Relaxed structures from a DFT study of atomic F adsorbed on bare Cu(111)

They can include metastable forms and reference structures, such as a clean host or a free molecule. Learned potentials proposed many of the starting structures, and made any amorphous part.

A slab (Cu64F), relaxed in r2SCAN+rVV10 with the first 32 atoms held:
65
Lattice="10.07 0 0 -5.035 8.7209 0 0 0 23" pbc="T T F"
Cu 0 1.454 5
Cu 2.518 1.454 5
Cu 5.035 1.454 5
Cu 7.553 1.454 5
Cu -1.259 3.634 5
Cu 1.259 3.634 5
Cu 3.776 3.634 5
Cu 6.294 3.634 5
Cu -2.518 5.814 5
Cu 0 5.814 5
Cu 2.518 5.814 5
Cu 5.035 5.814 5
Cu -3.776 7.994 5
Cu -1.259 7.994 5
Cu 1.259 7.994 5
Cu 3.776 7.994 5
Cu 1.259 0.727 7.056
Cu 3.776 0.727 7.056
Cu 6.294 0.727 7.056
Cu 8.811 0.727 7.056
Cu 0 2.907 7.056
Cu 2.518 2.907 7.056
Cu 5.035 2.907 7.056
Cu 7.553 2.907 7.056
Cu -1.259 5.087 7.056
Cu 1.259 5.087 7.056
Cu 3.776 5.087 7.056
Cu 6.294 5.087 7.056
Cu -2.518 7.267 7.056
Cu 0 7.267 7.056
Cu 2.518 7.267 7.056
Cu 5.035 7.267 7.056
Cu 2.48 0.019 9.084
Cu 4.999 0.019 9.088
Cu 7.522 0.021 9.093
Cu 10.04 0.019 9.084
Cu 1.223 2.217 9.116
Cu 3.741 2.199 9.089
Cu 6.259 2.201 9.097
Cu 8.78 2.199 9.093
Cu -0.026 4.383 9.113
Cu 2.477 4.384 9.112
Cu 5.002 4.383 9.089
Cu 7.519 4.383 9.088
Cu -1.279 6.553 9.114
Cu 1.227 6.554 9.113
Cu 3.727 6.555 9.116
Cu 6.259 6.565 9.084
Cu -0.052 1.464 11.118
Cu 2.484 1.465 11.117
Cu 4.991 1.482 11.127
Cu 7.507 1.483 11.128
Cu -1.334 3.643 11.1
Cu 3.763 3.644 11.099
Cu 6.25 3.661 11.127
Cu -2.579 5.844 11.121
Cu 5.01 5.841 11.117
Cu -3.821 8.023 11.121
Cu -1.314 8.036 11.121
Cu 3.743 8.038 11.118
Cu 1.215 8.061 11.098
Cu 1.21 3.592 11.163
Cu -0.099 5.875 11.161
Cu 2.531 5.881 11.165
F 1.233 5.103 12.547

A slab (Cu64F), relaxed in rev-vdW-DF2 with the first 32 atoms held:
65
Lattice="10.204 0 0 -5.102 8.8369 0 0 0 23.3059" pbc="T T F"
Cu 0 1.473 5.066
Cu 2.551 1.473 5.066
Cu 5.102 1.473 5.066
Cu 7.653 1.473 5.066
Cu -1.276 3.682 5.066
Cu 1.276 3.682 5.066
Cu 3.826 3.682 5.066
Cu 6.378 3.682 5.066
Cu -2.551 5.891 5.066
Cu 0 5.891 5.066
Cu 2.551 5.891 5.066
Cu 5.102 5.891 5.066
Cu -3.826 8.1 5.066
Cu -1.276 8.1 5.066
Cu 1.276 8.1 5.066
Cu 3.826 8.1 5.066
Cu 1.276 0.737 7.15
Cu 3.826 0.737 7.15
Cu 6.378 0.737 7.15
Cu 8.928 0.737 7.15
Cu 0 2.946 7.15
Cu 2.551 2.946 7.15
Cu 5.102 2.946 7.15
Cu 7.653 2.946 7.15
Cu -1.276 5.155 7.15
Cu 1.276 5.155 7.15
Cu 3.826 5.155 7.15
Cu 6.378 5.155 7.15
Cu -2.551 7.364 7.15
Cu 0 7.364 7.15
Cu 2.552 7.364 7.15
Cu 5.102 7.364 7.15
Cu 2.524 0.017 9.212
Cu 5.075 0.015 9.203
Cu 7.619 0.015 9.204
Cu 10.172 0.016 9.208
Cu 1.244 2.227 9.216
Cu 3.798 2.224 9.212
Cu 6.345 2.244 9.236
Cu 8.897 2.223 9.208
Cu -0.028 4.438 9.208
Cu 2.521 4.438 9.208
Cu 5.079 4.439 9.234
Cu 7.617 4.439 9.233
Cu -1.322 6.638 9.236
Cu 1.245 6.649 9.204
Cu 3.809 6.637 9.234
Cu 6.348 6.637 9.234
Cu -1.279 3.683 11.244
Cu 3.758 3.684 11.247
Cu -3.863 8.158 11.247
Cu -0.037 1.493 11.276
Cu 2.51 1.496 11.277
Cu 5.056 1.476 11.267
Cu 7.625 1.478 11.267
Cu 6.336 3.632 11.31
Cu 1.238 3.703 11.276
Cu -0.019 5.912 11.267
Cu 2.495 5.914 11.269
Cu 5.004 5.947 11.308
Cu -2.529 5.951 11.31
Cu -1.302 8.138 11.267
Cu 1.238 8.122 11.27
Cu 3.778 8.137 11.269
F 6.355 5.165 12.715

A slab (Cu64F), relaxed in vdW-DF2 with the first 32 atoms held:
65
Lattice="10.6168 0 0 -5.3084 9.1944 0 0 0 24.2489" pbc="T T F"
Cu 0 1.533 5.271
Cu 2.655 1.533 5.271
Cu 5.308 1.533 5.271
Cu 7.963 1.533 5.271
Cu -1.327 3.831 5.271
Cu 1.327 3.831 5.271
Cu 3.981 3.831 5.271
Cu 6.636 3.831 5.271
Cu -2.655 6.13 5.271
Cu 0 6.13 5.271
Cu 2.655 6.13 5.271
Cu 5.308 6.13 5.271
Cu -3.981 8.428 5.271
Cu -1.327 8.428 5.271
Cu 1.327 8.428 5.271
Cu 3.981 8.428 5.271
Cu 1.327 0.766 7.439
Cu 3.981 0.766 7.439
Cu 6.636 0.766 7.439
Cu 9.289 0.766 7.439
Cu 0 3.065 7.439
Cu 2.655 3.065 7.439
Cu 5.308 3.065 7.439
Cu 7.963 3.065 7.439
Cu -1.327 5.363 7.439
Cu 1.327 5.363 7.439
Cu 3.981 5.363 7.439
Cu 6.636 5.363 7.439
Cu -2.655 7.662 7.439
Cu 0 7.662 7.439
Cu 2.655 7.662 7.439
Cu 5.308 7.662 7.439
Cu 2.638 0.012 9.579
Cu 5.294 0.008 9.567
Cu 7.938 0.008 9.566
Cu 10.594 0.01 9.574
Cu 1.305 2.311 9.585
Cu 3.963 2.306 9.579
Cu 6.614 2.333 9.608
Cu 9.268 2.305 9.573
Cu -0.017 4.613 9.573
Cu 2.634 4.612 9.575
Cu 5.3 4.614 9.618
Cu 7.932 4.614 9.618
Cu -1.367 6.897 9.608
Cu 1.308 6.913 9.566
Cu 3.978 6.897 9.604
Cu 6.617 6.895 9.618
Cu -0.022 1.545 11.743
Cu 2.625 1.549 11.74
Cu 5.272 1.516 11.726
Cu 7.958 1.52 11.729
Cu -1.298 3.814 11.695
Cu 1.305 3.843 11.743
Cu 3.913 3.817 11.7
Cu 0.009 6.139 11.729
Cu 2.6 6.146 11.732
Cu 1.304 8.441 11.731
Cu -4.003 8.494 11.7
Cu -1.331 8.468 11.726
Cu 3.94 8.467 11.732
Cu 6.604 3.707 11.781
Cu -2.563 6.219 11.781
Cu 5.168 6.21 11.78
F 6.631 5.366 13.104

A slab (Cu64F), relaxed in RPBE with the first 32 atoms held:
65
Lattice="10.3882 0 0 -5.1941 8.9965 0 0 0 23.7268" pbc="T T F"
Cu 0 1.5 5.158
Cu 2.598 1.5 5.158
Cu 5.194 1.5 5.158
Cu 7.792 1.5 5.158
Cu -1.299 3.749 5.158
Cu 1.299 3.749 5.158
Cu 3.895 3.749 5.158
Cu 6.493 3.749 5.158
Cu -2.598 5.998 5.158
Cu 0 5.998 5.158
Cu 2.598 5.998 5.158
Cu 5.194 5.998 5.158
Cu -3.895 8.247 5.158
Cu -1.299 8.247 5.158
Cu 1.299 8.247 5.158
Cu 3.895 8.247 5.158
Cu 1.299 0.75 7.279
Cu 3.895 0.75 7.279
Cu 6.493 0.75 7.279
Cu 9.089 0.75 7.279
Cu 0 2.999 7.279
Cu 2.598 2.999 7.279
Cu 5.194 2.999 7.279
Cu 7.792 2.999 7.279
Cu -1.299 5.248 7.279
Cu 1.299 5.248 7.279
Cu 3.895 5.248 7.279
Cu 6.493 5.248 7.279
Cu -2.598 7.497 7.279
Cu 0 7.497 7.279
Cu 2.598 7.497 7.279
Cu 5.194 7.497 7.279
Cu 2.569 0.018 9.374
Cu 5.167 0.015 9.366
Cu 7.756 0.016 9.366
Cu 10.355 0.016 9.37
Cu 1.267 2.267 9.378
Cu 3.866 2.264 9.374
Cu 6.46 2.287 9.401
Cu 9.057 2.263 9.37
Cu -0.029 4.519 9.37
Cu 2.566 4.519 9.37
Cu 5.171 4.52 9.399
Cu 7.753 4.52 9.398
Cu -1.348 6.756 9.401
Cu 1.267 6.769 9.366
Cu 3.879 6.756 9.398
Cu 6.462 6.756 9.399
Cu -1.299 3.748 11.438
Cu 3.823 3.749 11.441
Cu -3.933 8.309 11.441
Cu -0.038 1.52 11.471
Cu 2.555 1.523 11.472
Cu 5.147 1.503 11.461
Cu 7.763 1.505 11.461
Cu 6.45 3.699 11.51
Cu 1.261 3.77 11.471
Cu -0.02 6.018 11.461
Cu 2.54 6.021 11.463
Cu -2.577 6.058 11.51
Cu 5.095 6.054 11.507
Cu -1.326 8.284 11.461
Cu 1.26 8.269 11.465
Cu 3.846 8.284 11.463
F 6.473 5.258 12.956
